Relaxed point defects in Ag2ZnSnTe2S2 (Fmm2)

Each is one defect in a periodic cell, named by the atoms that it adds and removes. Nearby atoms may have rearranged, and its site needn't be the most stable one. Unless it was free, the lattice is the bulk crystal's, which may come from another functional.

Cu in place of one Zn atom (Ag12CuS12Sn6Te12Zn5, charge -3), loosely relaxed in r2SCAN+rVV10:
48
Lattice="-4.0196 8.5797 6.2127 -4.0196 8.5797 -6.2127 -8.0391 -8.5797 0" pbc="T T T"
S -9.988 0.102 -4.908
S -6.085 8.431 -4.909
S -6.197 4.247 -4.825
S -9.876 4.311 -4.828
Cu -4.022 8.537 -3.849
Sn -8.052 0.081 -3.393
Sn -11.871 4.267 -3.355
Zn -8.041 4.303 -3.384
Sn -8.028 8.515 -3.397
Sn -4.218 4.235 -3.336
Te -12.116 1.855 -2.093
Te -3.958 6.645 -2.087
Te -4.011 1.915 -1.883
Te -12.08 6.581 -1.882
Te -7.97 10.808 -1.852
Te -8.085 -2.212 -1.837
Te -8.086 2.263 -1.669
Te -7.997 6.329 -1.676
Ag -5.866 -2.186 -0.116
Ag -10.17 10.748 -0.113
Ag -10.188 -2.153 0.027
Ag -5.762 6.435 0.038
Ag -5.892 10.713 0.026
Ag -10.335 2.142 0.051
Ag -2.026 2.072 0.149
Ag -5.958 2.099 0.163
Ag -14.075 6.463 0.153
Ag -10.131 6.466 0.166
S -10.706 4.291 1.227
S -5.39 4.281 1.202
S -9.796 -4.293 1.342
S -6.03 -0.113 1.354
S -10.084 -0.019 1.369
S -5.981 8.578 1.364
S -10.045 8.673 1.359
S -6.28 12.829 1.376
Sn -8.05 4.23 1.932
Zn -8.021 8.47 2.641
Zn -8.048 0.034 2.664
Zn -12.391 4.302 2.714
Zn -3.69 4.27 2.661
Sn -4.016 8.566 2.865
Te -7.995 2.212 4.039
Te -8.074 6.278 4.004
Te -12.064 2.274 4.427
Te -4.011 6.284 4.408
Ag -9.826 2.226 6.125
Ag -6.262 6.32 6.11

One Ag vacancy (Ag11S12Sn6Te12Zn6), relaxed in r2SCAN+rVV10:
47
Lattice="-4.0196 8.5797 6.2127 -4.0196 8.5797 -6.2127 -16.0782 8.5797 0" pbc="T T T"
S -18.067 17.296 -4.95
S -6.014 8.595 -4.863
S -10.032 12.865 -4.864
S -14.076 12.865 -4.846
Zn -8.028 12.878 -3.58
Zn -20.019 17.193 -3.649
Zn -16.079 12.801 -3.519
Sn -16.135 17.151 -3.454
Sn -8.03 8.57 -3.416
Sn -12.05 12.838 -3.407
Te -8.055 6.274 -1.9
Te -4.004 6.596 -1.9
Te -8.121 10.846 -1.866
Te -16.05 14.893 -1.876
Te -8.018 14.899 -1.871
Te -12.08 15.13 -1.871
Te -20.125 19.189 -1.885
Te -16.051 19.42 -1.885
Te -12.29 10.638 -1.784
Te -15.847 10.812 -1.784
Ag -1.872 2.159 -0.011
Ag -10.064 6.433 0.038
Ag -6.029 6.435 0.015
Ag -10.187 10.711 -0.011
Ag -6.074 10.735 0.016
Ag -18.073 15.016 0.038
Ag -10.049 15.014 0.034
Ag -18.088 19.304 0.016
Ag -14.023 19.294 0.016
Ag -14.064 14.964 0.135
Ag -22.112 23.645 0.135
S -6.046 8.584 1.348
S -14.089 12.733 1.263
S -10.065 12.855 1.35
S -2.009 4.284 1.362
S -10.05 8.586 1.362
S -18.08 17.163 1.367
S -14.085 17.164 1.374
S -22.091 21.445 1.374
Zn -8.05 8.572 2.632
Zn -12.137 12.836 2.564
Zn -16.077 17.228 2.694
Sn -16.022 12.878 2.759
Sn -8.048 12.879 2.797
Sn -20.106 17.191 2.806
Te -7.957 10.603 4.346
Te -16.106 15.136 4.337
